Relaxed structures: P63/mmc Ti3Al(10-10) on Fm-3m GeTe(100)

4 cells of Ti3Al(10-10) on 6 of GeTe(100), with [1-210] along [001]; the film is strained by +3.6% and −3.6% in the plane and −0.5% along its normal. The learned potential PET-MAD placed the film on the substrate, for up to three pairs of terminations. DFT then relaxed up to 6 Å on each side of the interface, with the rest of the substrate held and the rest of the film rigid, and the same atoms of each slab alone.

The interface (24 Al, 48 Ge, 48 Te and 72 Ti atoms), relaxed in r2SCAN+rVV10:
192
Lattice="4.2036 4.2036 0 -12.6107 12.6107 0 0 0 50.4" pbc="T T F"
Te 0.001 4.084 7.258
Te -4.203 8.287 7.258
Te 0.001 8.287 7.258
Te -8.406 12.491 7.258
Te -4.203 12.491 7.258
Te -8.406 16.695 7.258
Ge -2.101 2.268 7.43
Ge 2.103 2.269 7.43
Ge -6.304 6.472 7.43
Ge -2.101 6.472 7.43
Ge -10.508 10.676 7.43
Ge -6.304 10.676 7.43
Ge -0.004 0.091 10.093
Ge -4.208 4.295 10.093
Ge -0.004 4.295 10.093
Ge -8.411 8.499 10.093
Ge -4.208 8.499 10.093
Ge -8.411 12.702 10.093
Te -2.101 6.205 10.212
Te 2.103 6.205 10.212
Te -6.305 10.408 10.212
Te -2.101 10.408 10.212
Te -10.508 14.612 10.212
Te -6.305 14.612 10.212
Te 0 0 13.235
Ge -2.102 2.102 13.235
Ge 2.102 2.102 13.235
Te -4.204 4.204 13.235
Te 0 4.204 13.235
Ge -6.305 6.305 13.235
Ge -2.102 6.305 13.235
Te -8.407 8.407 13.235
Te -4.204 8.407 13.235
Ge -10.509 10.509 13.235
Ge -6.305 10.509 13.235
Te -8.407 12.611 13.235
Ge 0 0 16.207
Te -2.102 2.102 16.207
Te 2.102 2.102 16.207
Ge -4.204 4.204 16.207
Ge 0 4.204 16.207
Te -6.305 6.305 16.207
Te -2.102 6.305 16.207
Ge -8.407 8.407 16.207
Ge -4.204 8.407 16.207
Te -10.509 10.509 16.207
Te -6.305 10.509 16.207
Ge -8.407 12.611 16.207
Te 0 0 19.18
Ge -2.102 2.102 19.18
Ge 2.102 2.102 19.18
Te -4.204 4.204 19.18
Te 0 4.204 19.18
Ge -6.305 6.305 19.18
Ge -2.102 6.305 19.18
Te -8.407 8.407 19.18
Te -4.204 8.407 19.18
Ge -10.509 10.509 19.18
Ge -6.305 10.509 19.18
Te -8.407 12.611 19.18
Ge 0 0 22.152
Te -2.102 2.102 22.152
Te 2.102 2.102 22.152
Ge -4.204 4.204 22.152
Ge 0 4.204 22.152
Te -6.305 6.305 22.152
Te -2.102 6.305 22.152
Ge -8.407 8.407 22.152
Ge -4.204 8.407 22.152
Te -10.509 10.509 22.152
Te -6.305 10.509 22.152
Ge -8.407 12.611 22.152
Ge 1.933 2.109 25.001
Ge -2.284 6.294 24.974
Ge 1.904 6.339 24.993
Ge -6.488 10.546 25.003
Ge -2.276 10.497 24.98
Ge -6.498 14.662 24.985
Te -4.189 4.213 25.092
Te 0.014 4.205 25.123
Te -4.172 8.383 25.128
Te -8.381 12.625 25.051
Te -8.379 8.42 25.231
Te -12.564 12.583 25.246
Te 2.126 6.261 27.906
Te -2.145 10.527 27.909
Te 2.005 2.202 28.074
Te -6.2 10.412 28.076
Ge 3.947 4.43 28.347
Ge 0.161 4.005 28.356
Te -2.13 6.266 28.447
Ge -4.399 8.564 28.352
Ge -3.963 12.344 28.379
Te -9.528 11.482 28.59
Ge -0.015 8.382 28.767
Ge -7.315 13.697 28.78
Ti -1.775 3.79 30.128
Ti 0.388 5.955 30.095
Ti -4.606 6.624 30.117
Ti -2.446 8.785 30.089
Ti -11.084 13.137 30.243
Ti -7.874 9.937 30.253
Ti -5.771 12.02 30.273
Ti -8.993 15.247 30.263
Ti 0.966 3.213 30.932
Ti -5.19 9.367 30.929
Al 3.094 5.291 30.96
Al -3.111 11.496 30.964
Ti -8.375 12.64 30.963
Al -6.344 14.671 31.093
Ti -2.096 6.308 31.246
Al -0.012 8.389 31.284
Al -6.846 10.998 32.618
Al -10.017 14.168 32.613
Al -0.532 4.699 32.659
Ti 1.572 6.781 32.653
Al -3.704 7.87 32.659
Ti -1.618 9.974 32.652
Ti -4.758 13.11 32.66
Ti -7.906 16.257 32.654
Ti 0.018 2.122 33.412
Ti 2.048 4.142 33.415
Ti -6.281 8.421 33.412
Ti -4.258 10.45 33.414
Ti -9.445 11.571 33.422
Ti -3.12 5.283 33.511
Ti -1.111 7.291 33.53
Ti -7.426 13.589 33.46
Ti -1.566 3.687 35.171
Ti 0.468 5.716 35.171
Ti -4.719 6.84 35.171
Ti -2.684 8.868 35.171
Ti -7.872 9.992 35.171
Ti -5.837 12.021 35.171
Ti -11.024 13.145 35.171
Ti -8.99 15.174 35.171
Ti 3.127 5.225 35.923
Ti -0.026 8.378 35.923
Ti -3.179 11.531 35.923
Ti -6.331 14.683 35.923
Al 1.027 3.124 35.954
Al -2.126 6.277 35.954
Al -5.279 9.429 35.954
Al -8.431 12.582 35.954
Ti -0.547 4.703 37.627
Al 1.553 6.802 37.596
Ti -3.7 7.856 37.627
Al -1.6 9.955 37.596
Ti -6.852 11.008 37.627
Al -4.752 13.107 37.596
Ti -10.005 14.161 37.627
Al -7.905 16.26 37.596
Ti -0.06 2.034 38.377
Ti 2.108 4.211 38.382
Ti -3.212 5.187 38.377
Ti -1.044 7.364 38.382
Ti -6.365 8.339 38.377
Ti -4.197 10.516 38.382
Ti -9.518 11.492 38.377
Ti -7.35 13.669 38.382
Ti -1.625 3.625 40.121
Ti 0.535 5.788 40.119
Ti -4.777 6.778 40.121
Ti -2.618 8.94 40.119
Ti -7.93 9.931 40.121
Ti -5.771 12.093 40.119
Ti -11.083 13.083 40.121
Ti -8.923 15.246 40.119
Ti 1.031 3.129 40.875
Al 3.131 5.231 40.854
Ti -2.122 6.281 40.875
Al -0.022 8.384 40.854
Ti -5.274 9.434 40.875
Al -3.175 11.536 40.854
Ti -8.427 12.587 40.875
Al -6.327 14.689 40.854
Ti 1.558 6.808 42.508
Ti -1.595 9.961 42.508
Ti -4.748 13.113 42.508
Ti -7.901 16.266 42.508
Al -0.544 4.706 42.563
Al -3.697 7.859 42.563
Al -6.849 11.011 42.563
Al -10.002 14.164 42.563
Ti -0.052 2.048 43.207
Ti 2.11 4.21 43.214
Ti -3.204 5.201 43.207
Ti -1.043 7.363 43.214
Ti -6.357 8.354 43.207
Ti -4.195 10.515 43.214
Ti -9.51 11.506 43.207
Ti -7.348 13.668 43.214

The strained slab of P63/mmc Ti3Al(10-10) alone (24 Al and 72 Ti atoms), relaxed in r2SCAN+rVV10:
96
Lattice="4.2036 4.2036 0 -12.6107 12.6107 0 0 0 25.92" pbc="T T F"
Ti -1.555 3.686 6.49
Ti 0.451 5.692 6.49
Ti -4.708 6.839 6.49
Ti -2.702 8.845 6.49
Ti -7.86 9.992 6.49
Ti -5.855 11.997 6.49
Ti -11.013 13.144 6.49
Ti -9.007 15.15 6.49
Al 3.126 5.215 7.118
Al -0.027 8.367 7.118
Al -3.179 11.52 7.118
Al -6.332 14.673 7.118
Ti 1.024 3.113 7.239
Ti -2.128 6.266 7.239
Ti -5.281 9.418 7.239
Ti -8.434 12.571 7.239
Ti 1.549 6.791 8.811
Ti -1.603 9.944 8.811
Ti -4.756 13.096 8.811
Ti -7.909 16.249 8.811
Al -0.552 4.689 8.857
Al -3.705 7.842 8.857
Al -6.858 10.995 8.857
Al -10.01 14.147 8.857
Ti 0.009 2.098 9.621
Ti 2.039 4.127 9.621
Ti -3.144 5.25 9.621
Ti -1.114 7.28 9.621
Ti -6.297 8.403 9.621
Ti -4.266 10.433 9.621
Ti -9.45 11.556 9.621
Ti -7.419 13.585 9.621
Ti -1.568 3.676 11.357
Ti 0.466 5.705 11.357
Ti -4.721 6.828 11.357
Ti -2.687 8.857 11.357
Ti -7.874 9.981 11.357
Ti -5.839 12.01 11.357
Ti -11.026 13.134 11.357
Ti -8.992 15.162 11.357
Al 1.025 3.113 12.14
Ti 3.125 5.214 12.109
Al -2.128 6.265 12.14
Ti -0.028 8.367 12.109
Al -5.281 9.418 12.14
Ti -3.181 11.519 12.109
Al -8.434 12.57 12.14
Ti -6.333 14.672 12.109
Ti -0.549 4.691 13.813
Al 1.551 6.79 13.782
Ti -3.702 7.844 13.813
Al -1.602 9.943 13.782
Ti -6.855 10.997 13.813
Al -4.755 13.096 13.782
Ti -10.007 14.149 13.813
Al -7.907 16.248 13.782
Ti -0.062 2.023 14.563
Ti 2.106 4.199 14.568
Ti -3.215 5.175 14.563
Ti -1.047 7.352 14.568
Ti -6.367 8.328 14.563
Ti -4.199 10.505 14.568
Ti -9.52 11.481 14.563
Ti -7.352 13.658 14.568
Ti -1.627 3.614 16.307
Ti 0.533 5.776 16.305
Ti -4.78 6.767 16.307
Ti -2.62 8.929 16.305
Ti -7.932 9.919 16.307
Ti -5.773 12.082 16.305
Ti -11.085 13.072 16.307
Ti -8.926 15.234 16.305
Al 3.128 5.22 17.04
Al -0.024 8.372 17.04
Al -3.177 11.525 17.04
Al -6.33 14.678 17.04
Ti 1.029 3.117 17.061
Ti -2.124 6.27 17.061
Ti -5.277 9.423 17.061
Ti -8.429 12.575 17.061
Al -0.546 4.695 18.749
Ti 1.555 6.797 18.694
Al -3.699 7.847 18.749
Ti -1.598 9.949 18.694
Al -6.852 11 18.749
Ti -4.75 13.102 18.694
Al -10.004 14.153 18.749
Ti -7.903 16.255 18.694
Ti -0.054 2.037 19.393
Ti 2.108 4.199 19.4
Ti -3.207 5.189 19.393
Ti -1.045 7.351 19.4
Ti -6.359 8.342 19.393
Ti -4.198 10.504 19.4
Ti -9.512 11.495 19.393
Ti -7.35 13.657 19.4

The interface (24 Al, 48 Ge, 48 Te and 72 Ti atoms), relaxed in r2SCAN+rVV10:
192
Lattice="4.2036 4.2036 0 -12.6107 12.6107 0 0 0 50.4" pbc="T T F"
Te 0.001 4.084 7.154
Te -4.203 8.287 7.154
Te 0.001 8.287 7.154
Te -8.406 12.491 7.154
Te -4.203 12.491 7.154
Te -8.406 16.695 7.154
Ge -2.101 2.268 7.326
Ge 2.103 2.269 7.326
Ge -6.304 6.472 7.326
Ge -2.101 6.472 7.326
Ge -10.508 10.676 7.326
Ge -6.304 10.676 7.326
Ge -0.004 0.091 9.988
Ge -4.208 4.295 9.988
Ge -0.004 4.295 9.988
Ge -8.411 8.499 9.988
Ge -4.208 8.499 9.988
Ge -8.411 12.702 9.988
Te -2.101 6.205 10.108
Te 2.103 6.205 10.108
Te -6.305 10.408 10.108
Te -2.101 10.408 10.108
Te -10.508 14.612 10.108
Te -6.305 14.612 10.108
Te 0 0 13.13
Ge -2.102 2.102 13.13
Ge 2.102 2.102 13.13
Te -4.204 4.204 13.13
Te 0 4.204 13.13
Ge -6.305 6.305 13.13
Ge -2.102 6.305 13.13
Te -8.407 8.407 13.13
Te -4.204 8.407 13.13
Ge -10.509 10.509 13.13
Ge -6.305 10.509 13.13
Te -8.407 12.611 13.13
Ge 0 0 16.103
Te -2.102 2.102 16.103
Te 2.102 2.102 16.103
Ge -4.204 4.204 16.103
Ge 0 4.204 16.103
Te -6.305 6.305 16.103
Te -2.102 6.305 16.103
Ge -8.407 8.407 16.103
Ge -4.204 8.407 16.103
Te -10.509 10.509 16.103
Te -6.305 10.509 16.103
Ge -8.407 12.611 16.103
Te 0 0 19.075
Ge -2.102 2.102 19.075
Ge 2.102 2.102 19.075
Te -4.204 4.204 19.075
Te 0 4.204 19.075
Ge -6.305 6.305 19.075
Ge -2.102 6.305 19.075
Te -8.407 8.407 19.075
Te -4.204 8.407 19.075
Ge -10.509 10.509 19.075
Ge -6.305 10.509 19.075
Te -8.407 12.611 19.075
Ge 0 0 22.047
Te -2.102 2.102 22.047
Te 2.102 2.102 22.047
Ge -4.204 4.204 22.047
Ge 0 4.204 22.047
Te -6.305 6.305 22.047
Te -2.102 6.305 22.047
Ge -8.407 8.407 22.047
Ge -4.204 8.407 22.047
Te -10.509 10.509 22.047
Te -6.305 10.509 22.047
Ge -8.407 12.611 22.047
Ge 2.089 2.339 24.882
Te -4.187 4.224 24.939
Ge -2.311 6.331 24.877
Ge 1.923 6.424 24.878
Ge -2.328 10.535 24.883
Ge -10.522 10.727 24.875
Ge -6.407 10.704 24.878
Te -8.427 12.596 24.939
Te 0.047 4.252 24.952
Te -4.208 8.374 24.959
Te -12.58 12.613 24.963
Te -4.257 12.565 24.956
Te -1.96 2.019 28.024
Te 1.862 2.314 28.042
Te -6.501 6.555 28.039
Te -6.205 10.378 28.026
Ge -0.011 0.213 28.182
Ge -0.088 4.119 28.188
Ge -4.397 8.43 28.181
Ge -8.301 8.508 28.19
Te -1.111 7.407 28.546
Te -7.392 13.736 28.542
Ge -3.191 5.33 28.684
Ge -9.519 11.611 28.684
Ti 0.443 5.803 30.172
Ti -2.721 8.959 30.174
Ti -5.785 12.185 30.168
Ti -8.941 15.349 30.168
Al -1.642 3.775 30.345
Al -4.749 6.875 30.345
Al -7.962 10.066 30.346
Al -11.061 13.172 30.345
Ti 1.028 3.234 30.819
Ti 3.082 5.313 30.813
Ti -5.299 9.541 30.812
Ti -3.22 11.596 30.818
Ti -4.25 4.268 31.011
Ti -2.175 6.347 31.023
Ti -10.537 10.596 31.022
Ti -8.457 12.671 31.009
Ti -2.652 2.702 32.694
Ti -0.575 4.778 32.707
Ti -5.819 5.865 32.693
Ti -3.743 7.943 32.708
Ti -8.958 9.007 32.709
Ti -6.88 11.084 32.691
Ti -12.123 12.175 32.708
Ti -10.044 14.251 32.689
Al -0.043 2.171 33.41
Ti 2.057 4.271 33.407
Al -6.352 8.474 33.41
Ti -4.252 10.573 33.406
Al -3.203 5.317 33.466
Ti -1.094 7.426 33.462
Al -9.498 11.632 33.465
Ti -7.407 13.723 33.462
Ti -1.617 3.75 35.14
Al 0.483 5.849 35.109
Ti -4.77 6.903 35.14
Al -2.67 9.002 35.109
Ti -7.923 10.055 35.14
Al -5.822 12.154 35.109
Ti -11.075 13.208 35.14
Al -8.975 15.307 35.109
Ti 1.038 3.258 35.895
Ti 3.074 5.285 35.89
Ti -2.115 6.411 35.895
Ti -0.079 8.437 35.89
Ti -5.267 9.563 35.895
Ti -3.232 11.59 35.89
Ti -8.42 12.716 35.895
Ti -6.384 14.743 35.89
Ti -0.534 4.836 37.63
Ti 1.5 6.865 37.63
Ti -3.687 7.989 37.63
Ti -1.653 10.017 37.63
Ti -6.84 11.141 37.63
Ti -4.805 13.17 37.63
Ti -9.993 14.294 37.63
Ti -7.958 16.323 37.63
Ti -0.045 2.171 38.382
Al 2.058 4.273 38.413
Ti -3.198 5.323 38.382
Al -1.094 7.425 38.413
Ti -6.351 8.476 38.382
Al -4.247 10.578 38.413
Ti -9.503 11.629 38.382
Al -7.4 13.731 38.413
Al -1.619 3.75 40.035
Al -4.772 6.903 40.035
Al -7.924 10.056 40.035
Al -11.077 13.208 40.035
Ti 0.49 5.856 40.082
Ti -2.663 9.009 40.082
Ti -5.815 12.162 40.082
Ti -8.968 15.315 40.082
Ti -1.073 1.142 40.838
Ti 0.987 3.203 40.83
Ti -4.226 4.295 40.838
Ti -2.166 6.356 40.83
Ti -7.378 7.448 40.838
Ti -5.318 9.508 40.83
Ti -10.531 10.6 40.838
Ti -8.471 12.661 40.83
Ti -2.628 2.74 42.514
Ti -0.591 4.777 42.508
Ti -5.781 5.892 42.514
Ti -3.744 7.929 42.508
Ti -8.933 9.045 42.514
Ti -6.897 11.082 42.508
Ti -12.086 12.198 42.514
Ti -10.049 14.235 42.508
Al -0.037 2.182 43.331
Ti 2.063 4.282 43.278
Al -3.19 5.335 43.331
Ti -1.09 7.435 43.278
Al -6.342 8.487 43.331
Ti -4.243 10.588 43.278
Al -9.495 11.64 43.331
Ti -7.395 13.74 43.278

The strained slab of P63/mmc Ti3Al(10-10) alone (24 Al and 72 Ti atoms), relaxed in r2SCAN+rVV10:
96
Lattice="4.2036 4.2036 0 -12.6107 12.6107 0 0 0 26.88" pbc="T T F"
Al -1.625 3.742 6.846
Ti 0.471 5.839 6.826
Al -4.78 6.892 6.846
Ti -2.674 9 6.826
Al -7.931 10.047 6.846
Ti -5.837 12.142 6.826
Al -11.085 13.198 6.846
Ti -8.977 15.306 6.826
Ti -1.102 1.114 7.657
Ti 1.002 3.215 7.656
Ti -4.253 4.265 7.657
Ti -2.152 6.369 7.656
Ti -7.408 7.418 7.657
Ti -5.304 9.52 7.656
Ti -10.559 10.57 7.657
Ti -8.458 12.674 7.656
Ti -2.653 2.714 9.372
Ti -0.595 4.771 9.37
Ti -5.806 5.867 9.372
Ti -3.748 7.924 9.37
Ti -8.958 9.02 9.372
Ti -6.9 11.077 9.369
Ti -12.111 12.172 9.372
Ti -10.053 14.229 9.37
Al -0.048 2.166 10.118
Ti 2.052 4.266 10.143
Al -3.201 5.318 10.118
Ti -1.1 7.419 10.143
Al -6.354 8.471 10.118
Ti -4.253 10.572 10.143
Al -9.506 11.624 10.118
Ti -7.406 13.724 10.143
Ti -1.621 3.746 11.821
Al 0.479 5.845 11.79
Ti -4.774 6.898 11.821
Al -2.674 8.997 11.79
Ti -7.926 10.051 11.821
Al -5.826 12.15 11.79
Ti -11.079 13.204 11.821
Al -8.979 15.303 11.79
Ti 1.034 3.254 12.576
Ti 3.07 5.28 12.571
Ti -2.118 6.407 12.576
Ti -0.083 8.433 12.571
Ti -5.271 9.559 12.576
Ti -3.235 11.586 12.571
Ti -8.424 12.712 12.576
Ti -6.388 14.739 12.571
Ti -0.538 4.832 14.312
Ti 1.496 6.861 14.311
Ti -3.691 7.984 14.312
Ti -1.656 10.013 14.311
Ti -6.843 11.137 14.312
Ti -4.809 13.166 14.311
Ti -9.996 14.29 14.312
Ti -7.962 16.319 14.311
Ti -0.049 2.166 15.063
Al 2.055 4.269 15.095
Ti -3.201 5.319 15.063
Al -1.098 7.421 15.095
Ti -6.354 8.472 15.063
Al -4.251 10.574 15.095
Ti -9.507 11.624 15.063
Al -7.403 13.727 15.095
Al -1.623 3.746 16.716
Al -4.775 6.899 16.716
Al -7.928 10.052 16.716
Al -11.081 13.204 16.716
Ti 0.486 5.852 16.764
Ti -2.666 9.005 16.764
Ti -5.819 12.158 16.764
Ti -8.972 15.31 16.764
Ti -1.077 1.138 17.52
Ti 0.983 3.199 17.512
Ti -4.229 4.291 17.52
Ti -2.169 6.351 17.512
Ti -7.382 7.443 17.52
Ti -5.322 9.504 17.512
Ti -10.535 10.596 17.52
Ti -8.475 12.657 17.512
Ti -2.632 2.736 19.195
Ti -0.595 4.772 19.19
Ti -5.784 5.888 19.195
Ti -3.748 7.925 19.19
Ti -8.937 9.041 19.195
Ti -6.9 11.078 19.19
Ti -12.09 12.194 19.195
Ti -10.053 14.23 19.19
Al -0.041 2.178 20.012
Ti 2.059 4.278 19.96
Al -3.193 5.33 20.012
Ti -1.094 7.431 19.96
Al -6.346 8.483 20.012
Ti -4.246 10.583 19.96
Al -9.499 11.636 20.012
Ti -7.399 13.736 19.96
